Relaxed structures from a DFT study of the reaction H2O(g) → OH* + H* (dissociative adsorption) at two neighbouring rebonded atoms at a step's foot (bare Si and bare Si) on clean Si(001)-2×1 with rebonded SB steps

They can include metastable forms and reference structures, such as a clean host or a free molecule. Learned potentials proposed many of the starting structures, and made any amorphous part.

A slab (H66OSi204), relaxed in r2SCAN+rVV10 with the first 128 atoms held:
271
Lattice="15.3748 0 0 0 30.7495 0 0 0 25" pbc="T T F"
H 1.922 0.789 6
H 5.766 0.789 6
H 9.609 0.789 6
H 13.453 0.789 6
H 1.922 3.055 6
H 5.766 3.055 6
H 9.609 3.055 6
H 13.453 3.055 6
H 1.922 4.633 6
H 5.766 4.633 6
H 9.609 4.633 6
H 13.453 4.633 6
H 1.922 6.899 6
H 5.766 6.899 6
H 9.609 6.899 6
H 13.453 6.899 6
H 1.922 8.476 6
H 5.766 8.476 6
H 9.609 8.476 6
H 13.453 8.476 6
H 1.922 10.742 6
H 5.766 10.742 6
H 9.609 10.742 6
H 13.453 10.742 6
H 1.922 12.32 6
H 5.766 12.32 6
H 9.609 12.32 6
H 13.453 12.32 6
H 1.922 14.586 6
H 5.766 14.586 6
H 9.609 14.586 6
H 13.453 14.586 6
H 1.922 16.164 6
H 5.766 16.164 6
H 9.609 16.164 6
H 13.453 16.164 6
H 1.922 18.43 6
H 5.766 18.43 6
H 9.609 18.43 6
H 13.453 18.43 6
H 1.922 20.007 6
H 5.766 20.007 6
H 9.609 20.007 6
H 13.453 20.007 6
H 1.922 22.273 6
H 5.766 22.273 6
H 9.609 22.273 6
H 13.453 22.273 6
H 1.922 23.851 6
H 5.766 23.851 6
H 9.609 23.851 6
H 13.453 23.851 6
H 1.922 26.117 6
H 5.766 26.117 6
H 9.609 26.117 6
H 13.453 26.117 6
H 1.922 27.695 6
H 5.766 27.695 6
H 9.609 27.695 6
H 13.453 27.695 6
H 1.922 29.961 6
H 5.766 29.961 6
H 9.609 29.961 6
H 13.453 29.961 6
Si 1.922 1.922 6.968
Si 5.766 1.922 6.968
Si 9.609 1.922 6.968
Si 13.453 1.922 6.968
Si 1.922 5.766 6.968
Si 5.766 5.766 6.968
Si 9.609 5.766 6.968
Si 13.453 5.766 6.968
Si 1.922 9.609 6.968
Si 5.766 9.609 6.968
Si 9.609 9.609 6.968
Si 13.453 9.609 6.968
Si 1.922 13.453 6.968
Si 5.766 13.453 6.968
Si 9.609 13.453 6.968
Si 13.453 13.453 6.968
Si 1.922 17.297 6.968
Si 5.766 17.297 6.968
Si 9.609 17.297 6.968
Si 13.453 17.297 6.968
Si 1.922 21.14 6.968
Si 5.766 21.14 6.968
Si 9.609 21.14 6.968
Si 13.453 21.14 6.968
Si 1.922 24.984 6.968
Si 5.766 24.984 6.968
Si 9.609 24.984 6.968
Si 13.453 24.984 6.968
Si 1.922 28.828 6.968
Si 5.766 28.828 6.968
Si 9.609 28.828 6.968
Si 13.453 28.828 6.968
Si 0 1.922 8.327
Si 3.844 1.922 8.327
Si 7.687 1.922 8.327
Si 11.531 1.922 8.327
Si 0 5.766 8.327
Si 3.844 5.766 8.327
Si 7.687 5.766 8.327
Si 11.531 5.766 8.327
Si 0 9.609 8.327
Si 3.844 9.609 8.327
Si 7.687 9.609 8.327
Si 11.531 9.609 8.327
Si 0 13.453 8.327
Si 3.844 13.453 8.327
Si 7.687 13.453 8.327
Si 11.531 13.453 8.327
Si 0 17.297 8.327
Si 3.844 17.297 8.327
Si 7.687 17.297 8.327
Si 11.531 17.297 8.327
Si 0 21.14 8.327
Si 3.844 21.14 8.327
Si 7.687 21.14 8.327
Si 11.531 21.14 8.327
Si 0 24.984 8.327
Si 3.844 24.984 8.327
Si 7.687 24.984 8.327
Si 11.531 24.984 8.327
Si 0 28.828 8.327
Si 3.844 28.828 8.327
Si 7.687 28.828 8.327
Si 11.531 28.828 8.327
Si 7.686 3.834 9.615
Si 15.373 3.834 9.617
Si 3.842 3.854 9.615
Si 11.528 3.854 9.615
Si 0.014 11.526 9.634
Si 3.896 11.512 9.627
Si 7.684 11.531 9.605
Si 11.598 11.522 9.597
Si 0.012 26.907 9.618
Si 3.89 26.923 9.619
Si 7.699 26.908 9.617
Si 11.577 26.923 9.618
Si 3.853 15.374 9.675
Si 7.653 15.373 9.67
Si 11.543 15.376 9.673
Si 15.34 15.372 9.674
Si 3.873 19.218 9.716
Si 7.655 19.218 9.709
Si 11.56 19.218 9.717
Si 15.341 19.218 9.712
Si 3.853 23.06 9.673
Si 7.654 23.063 9.671
Si 11.54 23.06 9.675
Si 15.34 23.062 9.673
Si 3.842 7.713 9.789
Si 7.677 7.703 9.792
Si 11.528 7.707 9.777
Si 15.368 7.71 9.804
Si 3.84 30.737 9.793
Si 7.685 30.724 9.783
Si 11.527 30.736 9.793
Si 15.372 30.724 9.784
Si 9.653 11.506 10.806
Si 1.921 3.845 10.939
Si 5.764 3.844 10.939
Si 9.607 3.846 10.94
Si 13.449 3.844 10.939
Si 1.961 11.49 10.903
Si 1.953 26.945 10.887
Si 9.641 26.945 10.886
Si 5.802 11.542 10.982
Si 13.482 11.552 10.989
Si 1.906 15.351 10.966
Si 9.596 15.36 10.959
Si 1.916 19.216 11.011
Si 9.602 19.217 11.012
Si 1.907 23.079 10.965
Si 9.593 23.079 10.965
Si 5.803 26.868 10.97
Si 13.489 26.864 10.971
Si 5.75 15.396 11.078
Si 13.435 15.402 11.084
Si 5.748 23.026 11.078
Si 13.435 23.024 11.082
Si 1.922 7.742 11.236
Si 9.608 7.734 11.207
Si 5.758 7.761 11.244
Si 13.432 7.756 11.241
Si 5.768 19.214 11.183
Si 13.453 19.214 11.188
Si 1.911 30.702 11.228
Si 5.768 30.688 11.226
Si 9.598 30.702 11.228
Si 13.454 30.687 11.227
Si 1.929 13.388 12.222
Si 9.607 13.372 12.163
Si 1.928 25.049 12.203
Si 9.611 25.05 12.202
Si 1.903 17.263 12.311
Si 9.585 17.265 12.315
Si 1.903 21.168 12.314
Si 9.587 21.168 12.314
Si 9.697 9.838 12.406
Si 5.747 13.434 12.353
Si 13.414 13.441 12.366
Si 5.734 24.985 12.356
Si 13.42 24.983 12.36
Si 1.814 2.01 12.456
Si 5.867 2.003 12.455
Si 9.498 2.011 12.457
Si 13.549 2.003 12.454
Si 2.027 5.68 12.457
Si 5.655 5.687 12.453
Si 9.712 5.685 12.455
Si 13.337 5.685 12.457
Si 2 28.644 12.538
Si 9.684 28.644 12.537
Si 2.007 9.795 12.564
Si 5.672 9.822 12.591
Si 13.302 9.809 12.6
Si 5.777 17.246 12.552
Si 13.458 17.249 12.563
Si 5.776 21.179 12.553
Si 13.46 21.178 12.563
Si 5.661 28.627 12.553
Si 13.348 28.624 12.552
Si 3.842 2.902 13.193
Si 11.525 2.902 13.194
Si 7.682 4.787 13.183
Si 15.369 4.795 13.187
Si 7.68 27.732 13.349
Si 15.369 27.732 13.347
Si 15.356 10.688 13.375
Si 7.737 10.643 13.483
Si 3.819 12.914 13.623
Si 11.465 12.912 13.596
Si 0.03 13.143 13.58
Si 7.744 13.139 13.556
Si 0.038 25.276 13.571
Si 7.723 25.276 13.572
Si 3.803 25.505 13.613
Si 11.485 25.501 13.615
Si 0.107 17.099 13.835
Si 3.748 17.112 13.792
Si 7.788 17.09 13.838
Si 11.424 17.112 13.802
Si 0.108 21.328 13.838
Si 3.748 21.308 13.796
Si 7.789 21.336 13.835
Si 11.426 21.308 13.804
Si 7.681 2.56 13.905
Si 15.368 2.567 13.893
Si 3.843 5.131 13.906
Si 11.525 5.132 13.908
Si 3.819 10.43 14.036
Si 11.41 10.433 14.002
Si 3.814 27.997 13.987
Si 11.499 27.992 13.982
Si 2.887 14.927 14.399
Si 10.534 14.929 14.402
Si 2.882 23.489 14.406
Si 10.548 23.489 14.404
Si 2.921 19.209 14.539
Si 10.583 19.21 14.537
Si 0.699 19.213 14.809
Si 8.36 19.213 14.801
Si 0.658 15.015 15.016
Si 8.321 15.006 15.034
Si 0.659 23.412 15.015
Si 8.327 23.415 15.032
O 8.262 10.02 15.231
H 9.264 9.99 15.239
H 7.97 10.554 15.983

A slab (H66OSi204), relaxed in r2SCAN+rVV10 with the first 128 atoms held:
271
Lattice="15.3748 0 0 0 30.7495 0 0 0 25" pbc="T T F"
H 1.922 0.789 6
H 5.766 0.789 6
H 9.609 0.789 6
H 13.453 0.789 6
H 1.922 3.055 6
H 5.766 3.055 6
H 9.609 3.055 6
H 13.453 3.055 6
H 1.922 4.633 6
H 5.766 4.633 6
H 9.609 4.633 6
H 13.453 4.633 6
H 1.922 6.899 6
H 5.766 6.899 6
H 9.609 6.899 6
H 13.453 6.899 6
H 1.922 8.476 6
H 5.766 8.476 6
H 9.609 8.476 6
H 13.453 8.476 6
H 1.922 10.742 6
H 5.766 10.742 6
H 9.609 10.742 6
H 13.453 10.742 6
H 1.922 12.32 6
H 5.766 12.32 6
H 9.609 12.32 6
H 13.453 12.32 6
H 1.922 14.586 6
H 5.766 14.586 6
H 9.609 14.586 6
H 13.453 14.586 6
H 1.922 16.164 6
H 5.766 16.164 6
H 9.609 16.164 6
H 13.453 16.164 6
H 1.922 18.43 6
H 5.766 18.43 6
H 9.609 18.43 6
H 13.453 18.43 6
H 1.922 20.007 6
H 5.766 20.007 6
H 9.609 20.007 6
H 13.453 20.007 6
H 1.922 22.273 6
H 5.766 22.273 6
H 9.609 22.273 6
H 13.453 22.273 6
H 1.922 23.851 6
H 5.766 23.851 6
H 9.609 23.851 6
H 13.453 23.851 6
H 1.922 26.117 6
H 5.766 26.117 6
H 9.609 26.117 6
H 13.453 26.117 6
H 1.922 27.695 6
H 5.766 27.695 6
H 9.609 27.695 6
H 13.453 27.695 6
H 1.922 29.961 6
H 5.766 29.961 6
H 9.609 29.961 6
H 13.453 29.961 6
Si 1.922 1.922 6.968
Si 5.766 1.922 6.968
Si 9.609 1.922 6.968
Si 13.453 1.922 6.968
Si 1.922 5.766 6.968
Si 5.766 5.766 6.968
Si 9.609 5.766 6.968
Si 13.453 5.766 6.968
Si 1.922 9.609 6.968
Si 5.766 9.609 6.968
Si 9.609 9.609 6.968
Si 13.453 9.609 6.968
Si 1.922 13.453 6.968
Si 5.766 13.453 6.968
Si 9.609 13.453 6.968
Si 13.453 13.453 6.968
Si 1.922 17.297 6.968
Si 5.766 17.297 6.968
Si 9.609 17.297 6.968
Si 13.453 17.297 6.968
Si 1.922 21.14 6.968
Si 5.766 21.14 6.968
Si 9.609 21.14 6.968
Si 13.453 21.14 6.968
Si 1.922 24.984 6.968
Si 5.766 24.984 6.968
Si 9.609 24.984 6.968
Si 13.453 24.984 6.968
Si 1.922 28.828 6.968
Si 5.766 28.828 6.968
Si 9.609 28.828 6.968
Si 13.453 28.828 6.968
Si 0 1.922 8.327
Si 3.844 1.922 8.327
Si 7.687 1.922 8.327
Si 11.531 1.922 8.327
Si 0 5.766 8.327
Si 3.844 5.766 8.327
Si 7.687 5.766 8.327
Si 11.531 5.766 8.327
Si 0 9.609 8.327
Si 3.844 9.609 8.327
Si 7.687 9.609 8.327
Si 11.531 9.609 8.327
Si 0 13.453 8.327
Si 3.844 13.453 8.327
Si 7.687 13.453 8.327
Si 11.531 13.453 8.327
Si 0 17.297 8.327
Si 3.844 17.297 8.327
Si 7.687 17.297 8.327
Si 11.531 17.297 8.327
Si 0 21.14 8.327
Si 3.844 21.14 8.327
Si 7.687 21.14 8.327
Si 11.531 21.14 8.327
Si 0 24.984 8.327
Si 3.844 24.984 8.327
Si 7.687 24.984 8.327
Si 11.531 24.984 8.327
Si 0 28.828 8.327
Si 3.844 28.828 8.327
Si 7.687 28.828 8.327
Si 11.531 28.828 8.327
Si -0.001 3.834 9.615
Si 7.687 3.834 9.616
Si 3.842 3.854 9.615
Si 11.53 3.854 9.614
Si 0.008 11.527 9.633
Si 3.87 11.521 9.6
Si 7.704 11.531 9.608
Si 11.568 11.512 9.625
Si 0.012 26.908 9.618
Si 3.89 26.923 9.619
Si 7.7 26.907 9.618
Si 11.577 26.923 9.619
Si 3.854 15.376 9.672
Si 7.654 15.374 9.67
Si 11.54 15.375 9.675
Si 15.34 15.372 9.673
Si 3.874 19.218 9.717
Si 7.655 19.218 9.711
Si 11.56 19.218 9.716
Si 15.341 19.218 9.71
Si 3.853 23.06 9.674
Si 7.653 23.063 9.673
Si 11.539 23.06 9.674
Si 15.34 23.063 9.671
Si 0.002 7.709 9.803
Si 3.841 7.708 9.779
Si 7.693 7.705 9.794
Si 11.528 7.712 9.788
Si 3.84 30.736 9.792
Si 7.685 30.724 9.783
Si 11.527 30.736 9.792
Si 15.372 30.724 9.783
Si 1.921 3.844 10.938
Si 5.764 3.847 10.939
Si 9.609 3.844 10.939
Si 13.451 3.844 10.938
Si 1.957 11.478 10.903
Si 9.634 11.46 10.893
Si 5.781 11.589 10.905
Si 1.954 26.946 10.887
Si 9.641 26.945 10.887
Si 13.48 11.561 10.983
Si 9.593 15.346 10.964
Si 1.907 15.351 10.963
Si 1.915 19.216 11.01
Si 9.603 19.212 11.013
Si 1.906 23.079 10.965
Si 9.594 23.078 10.966
Si 5.802 26.866 10.971
Si 13.49 26.869 10.971
Si 5.749 15.412 11.075
Si 13.436 15.401 11.082
Si 5.748 23.026 11.081
Si 13.435 23.026 11.078
Si 1.934 7.741 11.24
Si 9.612 7.746 11.243
Si 5.761 7.755 11.211
Si 13.446 7.754 11.235
Si 5.768 19.218 11.186
Si 13.454 19.213 11.185
Si 1.911 30.702 11.228
Si 5.768 30.687 11.226
Si 9.598 30.701 11.228
Si 13.455 30.687 11.225
Si 1.925 13.383 12.211
Si 9.608 13.367 12.19
Si 1.924 25.049 12.203
Si 9.615 25.049 12.204
Si 5.745 13.443 12.332
Si 1.899 17.262 12.309
Si 9.585 17.258 12.315
Si 1.9 21.167 12.314
Si 9.589 21.165 12.314
Si 5.668 9.859 12.448
Si 13.413 13.444 12.368
Si 5.732 24.985 12.36
Si 13.419 24.985 12.355
Si 1.813 2.01 12.456
Si 5.864 2.003 12.452
Si 9.502 2.008 12.456
Si 13.553 2.002 12.451
Si 2.031 5.677 12.458
Si 5.66 5.694 12.451
Si 9.719 5.68 12.456
Si 13.345 5.685 12.455
Si 1.998 28.644 12.538
Si 9.688 28.644 12.539
Si 2.05 9.79 12.579
Si 9.703 9.804 12.566
Si 13.344 9.81 12.579
Si 13.458 17.246 12.559
Si 5.776 17.254 12.558
Si 5.773 21.181 12.561
Si 13.461 21.179 12.555
Si 5.661 28.625 12.553
Si 13.348 28.628 12.554
Si 3.841 2.901 13.192
Si 11.529 2.9 13.192
Si 7.687 4.791 13.183
Si 15.373 4.785 13.187
Si 7.681 27.732 13.347
Si 15.367 27.733 13.348
Si 0.01 10.687 13.365
Si 7.662 10.649 13.472
Si 3.822 12.917 13.602
Si 11.477 12.91 13.615
Si 0.032 13.146 13.578
Si 7.728 13.142 13.56
Si 0.034 25.278 13.57
Si 7.725 25.277 13.571
Si 3.798 25.504 13.615
Si 11.489 25.505 13.614
Si 0.104 17.096 13.834
Si 3.741 17.12 13.792
Si 7.79 17.086 13.841
Si 11.426 17.105 13.799
Si 0.101 21.331 13.834
Si 3.74 21.311 13.802
Si 7.794 21.329 13.838
Si 11.432 21.306 13.797
Si 7.681 2.564 13.893
Si 15.368 2.556 13.9
Si 3.848 5.131 13.903
Si 11.533 5.128 13.906
Si 3.897 10.433 14.008
Si 11.503 10.426 14.05
Si 3.813 27.995 13.986
Si 11.501 27.998 13.99
Si 2.885 14.929 14.395
Si 10.539 14.923 14.406
Si 2.865 23.492 14.405
Si 10.57 23.489 14.408
Si 2.894 19.214 14.533
Si 10.606 19.206 14.541
Si 0.673 19.214 14.813
Si 8.383 19.208 14.796
Si 0.661 15.013 15.017
Si 8.319 15.005 15.046
Si 0.643 23.413 15.021
Si 8.346 23.412 15.016
H 6.252 9.99 15.333
O 7.237 10.007 15.258
H 7.591 10.524 15.997
